Relaxed structures: R-3c AlF3(0001) on R3m MoS2(0001)

4 cells of AlF3(0001) on 9 of MoS2(0001), with [2-1-10] along [1-210]; the film is strained by −0.6% and −0.6% in the plane and +0.2% along its normal. The learned potential PET-MAD placed the film on the substrate, for up to three pairs of terminations. DFT then relaxed up to 6 Å on each side of the interface, with the rest of the substrate held and the rest of the film rigid, and the same atoms of each slab alone.

The strained slab of R-3c AlF3(0001) alone (36 Al and 108 F atoms), relaxed in r2SCAN+rVV10:
144
Lattice="9.5327 0 0 -4.7663 8.2555 0 0 0 33.6" pbc="T T F"
F 3.744 1.499 6.997
F 6.114 5.647 7.005
F -0.117 1.159 7.23
F 2.164 5.048 7.239
F 6.858 1.831 7.582
F -0.303 6.018 7.593
Al 8.299 1.537 8.381
Al 1.125 5.633 8.376
Al 3.743 1.536 8.601
Al 6.129 5.671 8.61
F 2.716 0.394 9.403
F 3.181 2.959 9.409
F 5.106 4.52 9.399
F -3.975 7.089 9.418
F 7.603 0.329 9.521
F 5.167 1.271 9.523
F -1.531 2.962 9.454
F 0.434 4.454 9.53
F -1.981 5.415 9.532
F 0.884 7.072 9.454
F 0.328 1.35 9.613
F 2.723 5.478 9.578
Al 6.151 0.114 10.541
Al 1.272 0.214 10.532
Al 3.651 4.342 10.52
Al -1.01 4.244 10.553
F 4.646 3.179 11.535
F -2.497 7.295 11.526
F 1.882 1.527 11.594
F 6.606 1.518 11.577
F -0.118 3.126 11.619
F 2.266 4.019 11.603
F 7.042 4.018 11.571
F -0.547 5.649 11.578
F 4.259 5.654 11.589
F 2.271 7.257 11.617
F -0.098 8.137 11.568
F 4.658 8.14 11.613
Al 1.333 2.892 12.639
Al 6.088 2.9 12.613
Al -1.058 7.029 12.614
Al 3.716 7.018 12.64
F 3.209 0.142 13.674
F 7.975 0.142 13.674
F 0.392 1.772 13.674
F 5.158 1.772 13.674
F 2.772 2.644 13.674
F 7.539 2.644 13.674
F 0.826 4.269 13.674
F 5.592 4.269 13.674
F -1.991 5.9 13.674
F 2.775 5.9 13.674
F 0.389 6.772 13.674
F 5.155 6.772 13.674
Al 3.713 1.519 14.715
Al 8.479 1.519 14.715
Al 1.33 5.647 14.715
Al 6.096 5.647 14.715
F -0.113 0.395 15.757
F 4.654 0.395 15.757
F 2.267 1.268 15.756
F 7.034 1.268 15.756
F -0.55 2.897 15.757
F 4.216 2.897 15.757
F -2.496 4.523 15.757
F 2.271 4.523 15.757
F -0.116 5.396 15.756
F 4.65 5.396 15.756
F -2.933 7.024 15.757
F 1.833 7.024 15.757
Al 1.33 0.143 16.799
Al 6.096 0.143 16.799
Al -1.053 4.271 16.799
Al 3.713 4.271 16.799
F 0.826 1.518 17.842
F 5.592 1.518 17.842
F 2.775 3.148 17.843
F 7.542 3.148 17.843
F 0.389 4.02 17.842
F 5.155 4.02 17.842
F -1.557 5.645 17.842
F 3.209 5.645 17.842
F 0.392 7.276 17.843
F 5.158 7.276 17.843
F -1.994 8.148 17.842
F 2.772 8.148 17.842
Al 1.33 2.895 18.884
Al 6.096 2.895 18.884
Al -1.054 7.023 18.884
Al 3.713 7.023 18.884
F 4.216 0.145 19.926
F 8.983 0.145 19.926
F 2.271 1.771 19.925
F 7.037 1.771 19.925
F -0.116 2.644 19.925
F 4.65 2.644 19.925
F 1.833 4.272 19.926
F 6.6 4.272 19.926
F -0.112 5.899 19.925
F 4.654 5.899 19.925
F -2.499 6.772 19.925
F 2.267 6.772 19.925
Al 3.711 1.525 20.962
Al 8.482 1.513 20.99
Al 1.333 5.641 20.99
Al 6.095 5.653 20.962
F 2.769 0.403 21.994
F 7.516 0.399 22.036
F 5.156 1.293 22.003
F -1.568 2.891 22.031
F 3.167 2.893 22.018
F 0.366 4.527 22.036
F 5.153 4.53 21.994
F -1.994 5.42 22.003
F -3.982 7.021 22.018
F 0.815 7.018 22.031
F 0.39 1.245 22.086
F 2.774 5.373 22.086
Al 1.392 0.082 23.081
Al 6.033 0.162 23.07
Al 3.775 4.21 23.081
Al -1.117 4.29 23.07
F 4.738 3.092 24.016
F -2.412 7.22 24.016
F -0.119 3.118 24.05
F 6.976 4.089 24.116
F 2.264 7.245 24.05
F -0.173 8.216 24.116
F 6.588 1.431 24.169
F 1.878 1.457 24.203
F 2.327 4.036 24.216
F -0.561 5.559 24.169
F 4.261 5.585 24.203
F 4.71 8.164 24.216
Al 1.293 2.881 24.995
Al 3.676 7.009 24.995
Al 6.288 2.837 25.252
Al -0.861 6.965 25.252
F 7.753 2.63 26.04
F 0.604 6.758 26.04
F 5.124 2.905 26.423
F -2.025 7.032 26.423
F 1.27 2.928 26.616
F 3.653 7.056 26.616

The interface (36 Al, 108 F, 36 Mo and 72 S atoms), relaxed in r2SCAN+rVV10:
252
Lattice="9.5327 0 0 -4.7663 8.2555 0 0 0 60.48" pbc="T T F"
S 1.587 0.926 7.441
S 4.764 0.926 7.441
S 7.942 0.926 7.441
S -0.002 3.678 7.441
S 3.175 3.678 7.441
S 6.353 3.678 7.441
S -1.591 6.43 7.441
S 1.587 6.43 7.441
S 4.764 6.43 7.441
Mo -0.002 0.009 8.995
Mo 3.175 0.009 8.995
Mo 6.353 0.009 8.995
Mo -1.591 2.76 8.995
Mo 1.586 2.76 8.995
Mo 4.764 2.76 8.995
Mo -3.18 5.512 8.995
Mo -0.002 5.512 8.995
Mo 3.175 5.512 8.995
S 1.587 0.927 10.549
S 4.764 0.927 10.549
S 7.942 0.927 10.549
S -0.002 3.679 10.549
S 3.176 3.679 10.549
S 6.353 3.679 10.549
S -1.591 6.431 10.549
S 1.587 6.431 10.549
S 4.764 6.431 10.549
S 0 0 13.584
S 3.178 0 13.584
S 6.355 0 13.584
S -1.589 2.752 13.584
S 1.589 2.752 13.584
S 4.766 2.752 13.584
S -3.178 5.504 13.584
S 0 5.504 13.584
S 3.178 5.504 13.584
Mo 0 1.835 15.138
Mo 3.178 1.835 15.138
Mo 6.355 1.835 15.138
Mo -1.589 4.586 15.138
Mo 1.589 4.586 15.138
Mo 4.766 4.586 15.138
Mo -3.178 7.338 15.138
Mo 0 7.338 15.138
Mo 3.178 7.338 15.138
S 0 0 16.693
S 3.178 0 16.693
S 6.355 0 16.693
S -1.589 2.752 16.693
S 1.589 2.752 16.693
S 4.766 2.752 16.693
S -3.178 5.504 16.693
S 0 5.504 16.693
S 3.178 5.504 16.693
S 0 1.835 19.786
S 3.178 1.835 19.786
S 6.355 1.835 19.786
S -1.589 4.586 19.786
S 1.589 4.586 19.786
S 4.766 4.586 19.786
S -3.178 7.338 19.786
S 0 7.338 19.786
S 3.178 7.338 19.786
Mo 1.589 0.917 21.341
Mo 4.766 0.917 21.341
Mo 7.944 0.917 21.341
Mo 0 3.669 21.341
Mo 3.178 3.669 21.341
Mo 6.355 3.669 21.341
Mo -1.589 6.421 21.341
Mo 1.589 6.421 21.341
Mo 4.766 6.421 21.341
S 0 1.835 22.896
S 3.178 1.835 22.896
S 6.355 1.835 22.896
S -1.589 4.586 22.896
S 1.589 4.586 22.896
S 4.766 4.586 22.896
S -3.178 7.338 22.896
S 0 7.338 22.896
S 3.178 7.338 22.896
S 1.614 0.901 25.946
S 4.792 0.897 25.941
S 7.967 0.9 25.939
S 3.2 3.647 25.944
S 6.376 3.65 25.948
S 1.611 6.391 25.94
S 4.787 6.393 25.94
S 0.025 3.648 25.95
S -1.567 6.394 25.951
Mo -1.566 2.73 27.498
Mo 1.613 2.73 27.503
Mo 4.79 2.729 27.497
Mo -3.157 5.482 27.503
Mo 0.023 5.482 27.5
Mo 3.199 5.48 27.494
Mo -4.745 8.234 27.491
Mo -1.564 8.232 27.495
Mo 1.617 8.229 27.486
S 4.805 0.887 29.033
S 7.965 0.894 29.047
S 1.614 6.399 29.049
S 4.778 6.402 29.044
S 1.611 0.891 29.05
S 0.022 3.647 29.055
S 6.376 3.642 29.052
S 3.205 3.651 29.056
S -1.564 6.401 29.052
F 3.498 1.532 31.579
F 6.096 5.544 31.593
Al 3.545 1.473 33.194
Al 5.991 5.567 33.201
F 6.688 0.941 33.808
F -0.46 5.094 33.839
F 9.314 0.083 33.919
F 2.189 4.208 33.9
F 4.456 5.354 33.918
F 4.387 0.168 33.951
F 2.042 1.243 33.96
F 4.257 2.802 33.999
F 6.794 4.261 33.997
F -2.904 6.938 33.99
Al 1.06 0.081 34.987
Al 5.888 0.194 35.049
Al 3.46 4.21 34.979
Al -1.244 4.32 35.073
F 0.608 1.464 36.045
F 7.388 3.081 36.011
F 0.203 3.916 36.007
F 4.972 4.017 36.038
F 3.001 5.589 36.036
F 0.212 7.213 35.982
F 2.568 8.037 35.998
F -2.192 8.134 36.042
F 5.352 1.509 36.08
F 2.646 3.033 36.109
F -1.797 5.632 36.091
F 5.021 7.164 36.107
Al 1.154 2.827 37.078
Al 5.911 2.898 37.089
Al -1.245 7.027 37.087
Al 3.532 6.956 37.077
F 4.074 0.132 38.108
F 8.779 0.106 38.112
F 2.078 1.718 38.148
F 6.849 1.746 38.114
F -0.298 2.608 38.126
F 4.474 2.637 38.148
F 1.629 4.228 38.118
F 6.449 4.258 38.119
F 4.452 5.835 38.149
F -0.293 5.889 38.111
F 2.088 6.731 38.131
F -2.677 6.769 38.15
Al 3.531 1.488 39.172
Al 8.297 1.488 39.172
Al 1.148 5.616 39.172
Al 5.914 5.616 39.172
F 2.593 0.365 40.216
F 7.359 0.365 40.216
F 0.207 1.237 40.215
F 4.973 1.237 40.215
F 3.027 2.862 40.215
F 7.793 2.862 40.215
F 0.21 4.493 40.216
F 4.976 4.493 40.216
F -2.176 5.365 40.215
F 2.59 5.365 40.215
F 0.644 6.99 40.215
F 5.41 6.99 40.215
Al 1.147 0.112 41.257
Al 5.914 0.112 41.257
Al -1.236 4.24 41.257
Al 3.531 4.24 41.257
F 1.651 1.49 42.299
F 6.417 1.49 42.299
F -0.295 3.116 42.299
F 4.472 3.116 42.299
F 2.085 3.989 42.298
F 6.851 3.989 42.298
F -0.732 5.617 42.299
F 4.034 5.617 42.299
F -2.678 7.243 42.299
F 2.088 7.243 42.299
F -0.298 8.117 42.298
F 4.468 8.117 42.298
Al 1.148 2.864 43.341
Al 5.914 2.864 43.341
Al -1.236 6.992 43.341
Al 3.531 6.992 43.341
F 3.027 0.111 44.384
F 7.793 0.111 44.384
F 0.21 1.741 44.385
F 4.976 1.741 44.385
F 2.59 2.613 44.384
F 7.356 2.613 44.384
F 0.644 4.238 44.384
F 5.41 4.238 44.384
F -2.173 5.869 44.385
F 2.593 5.869 44.385
F 0.207 6.741 44.384
F 4.973 6.741 44.384
Al 3.531 1.488 45.426
Al 8.297 1.488 45.426
Al 1.147 5.616 45.426
Al 5.914 5.616 45.426
F 4.451 0.343 46.456
F 9.254 0.371 46.486
F 6.856 1.216 46.484
F 2.093 1.274 46.496
F -0.737 2.862 46.471
F 4.056 2.878 46.454
F 2.104 4.499 46.486
F 6.834 4.47 46.456
F -0.294 5.343 46.484
F 4.477 5.401 46.496
F -3.093 7.006 46.454
F 1.647 6.99 46.471
Al 1.181 0.122 47.516
Al 5.88 0.102 47.525
Al -1.27 4.23 47.525
Al 3.564 4.249 47.516
F 5.324 1.492 48.515
F 2.642 3.069 48.52
F -1.825 5.62 48.515
F 5.025 7.196 48.52
F 0.604 1.484 48.609
F 7.35 3.083 48.564
F 0.151 3.936 48.594
F 4.992 3.99 48.579
F 2.987 5.611 48.609
F 0.2 7.211 48.564
F -2.157 8.118 48.579
F 2.534 8.064 48.594
Al 1.222 2.89 49.539
Al 3.605 7.018 49.539
Al 5.933 2.79 49.637
Al -1.216 6.918 49.637
F 1.917 1.587 50.647
F 4.3 5.715 50.647
F 4.044 0.104 50.677
F 6.597 1.699 50.713
F 4.321 2.777 50.664
F 6.427 4.232 50.677
F -0.553 5.827 50.713
F -2.829 6.905 50.664
F 1.472 3.965 50.779
F 3.856 8.093 50.779
Al 3.457 1.518 51.441
Al 5.84 5.646 51.441
F 3.378 1.454 53.066
F 5.761 5.582 53.066

The strained slab of R-3c AlF3(0001) alone (36 Al and 108 F atoms), relaxed in r2SCAN+rVV10:
144
Lattice="9.5327 0 0 -4.7663 8.2555 0 0 0 34.56" pbc="T T F"
F 3.644 1.431 6.537
F 6.027 5.561 6.536
Al 3.599 1.43 8.153
Al 5.98 5.56 8.152
F 6.693 0.967 8.823
F -0.464 5.095 8.822
F 4.416 0.13 8.946
F 9.326 0.087 8.893
F 2.075 1.211 8.896
F 2.176 4.215 8.891
F 6.806 4.262 8.939
F 4.455 5.34 8.891
F 4.248 2.792 8.959
F -2.901 6.92 8.961
Al 1.076 0.073 9.958
Al 5.898 0.189 10.047
Al 3.46 4.201 9.955
Al -1.252 4.316 10.048
F 0.628 1.457 11.019
F 7.38 3.074 10.983
F 0.194 3.905 10.989
F 4.971 3.998 11.013
F 3.013 5.586 11.016
F 0.226 7.201 10.977
F 2.577 8.032 10.987
F -2.179 8.128 11.017
F 5.346 1.496 11.075
F 2.644 3.032 11.085
F -1.801 5.624 11.075
F 5.034 7.157 11.091
Al 1.158 2.82 12.059
Al 5.909 2.888 12.068
Al 3.541 6.95 12.058
Al -1.24 7.018 12.068
F 4.065 0.124 13.092
F 8.779 0.095 13.099
F 2.077 1.703 13.13
F 6.854 1.748 13.097
F -0.292 2.595 13.109
F 4.478 2.631 13.131
F 1.628 4.221 13.1
F 6.447 4.249 13.094
F 4.462 5.836 13.13
F -0.295 5.881 13.1
F 2.089 6.724 13.107
F -2.674 6.757 13.127
Al 3.533 1.48 14.152
Al 8.3 1.48 14.152
Al 1.15 5.608 14.152
Al 5.916 5.608 14.152
F 2.595 0.357 15.196
F 7.362 0.357 15.196
F 0.21 1.229 15.195
F 4.976 1.229 15.195
F 3.029 2.854 15.195
F 7.796 2.854 15.195
F 0.212 4.485 15.196
F 4.979 4.485 15.196
F -2.174 5.357 15.195
F 2.593 5.357 15.195
F 0.646 6.982 15.195
F 5.412 6.982 15.195
Al 1.15 0.104 16.237
Al 5.916 0.104 16.237
Al -1.233 4.232 16.237
Al 3.533 4.232 16.237
F 1.653 1.481 17.279
F 6.42 1.481 17.279
F -0.292 3.107 17.278
F 4.474 3.107 17.278
F 2.088 3.981 17.278
F 6.854 3.981 17.278
F -0.73 5.609 17.279
F 4.037 5.609 17.279
F -2.675 7.235 17.278
F 2.091 7.235 17.278
F -0.295 8.108 17.278
F 4.471 8.108 17.278
Al 1.15 2.856 18.321
Al 5.917 2.856 18.321
Al -1.233 6.984 18.321
Al 3.533 6.984 18.321
F 3.029 0.102 19.364
F 7.796 0.102 19.364
F 0.212 1.733 19.365
F 4.979 1.733 19.365
F 2.593 2.605 19.364
F 7.359 2.605 19.364
F 0.646 4.23 19.364
F 5.412 4.23 19.364
F -2.171 5.861 19.365
F 2.595 5.861 19.365
F 0.209 6.733 19.364
F 4.976 6.733 19.364
Al 3.533 1.48 20.405
Al 8.3 1.48 20.405
Al 1.15 5.608 20.405
Al 5.916 5.608 20.405
F 4.453 0.334 21.436
F 4.059 2.87 21.434
F 6.837 4.462 21.436
F -3.091 6.998 21.434
F 9.257 0.363 21.466
F 6.859 1.208 21.464
F 2.096 1.266 21.476
F -0.734 2.854 21.451
F 2.107 4.491 21.466
F -0.291 5.335 21.464
F 4.479 5.393 21.476
F 1.649 6.982 21.451
Al 1.183 0.114 22.496
Al 5.883 0.094 22.505
Al -1.267 4.222 22.505
Al 3.567 4.241 22.496
F 5.327 1.484 23.495
F 2.644 3.061 23.5
F 7.352 3.075 23.544
F -1.823 5.612 23.495
F 0.203 7.203 23.544
F 5.028 7.188 23.5
F 0.607 1.476 23.589
F 0.154 3.928 23.574
F 4.995 3.982 23.558
F 2.99 5.603 23.589
F -2.155 8.11 23.558
F 2.537 8.056 23.574
Al 1.225 2.882 24.519
Al 3.608 7.01 24.519
Al 5.936 2.782 24.617
Al -1.214 6.91 24.617
F 1.919 1.579 25.627
F 4.323 2.769 25.644
F 4.303 5.706 25.627
F -2.826 6.897 25.644
F 4.047 0.096 25.657
F 6.599 1.691 25.692
F 6.43 4.224 25.657
F -0.55 5.818 25.692
F 1.475 3.957 25.759
F 3.858 8.085 25.759
Al 3.46 1.51 26.421
Al 5.843 5.638 26.421
F 3.38 1.446 28.047
F 5.763 5.573 28.047
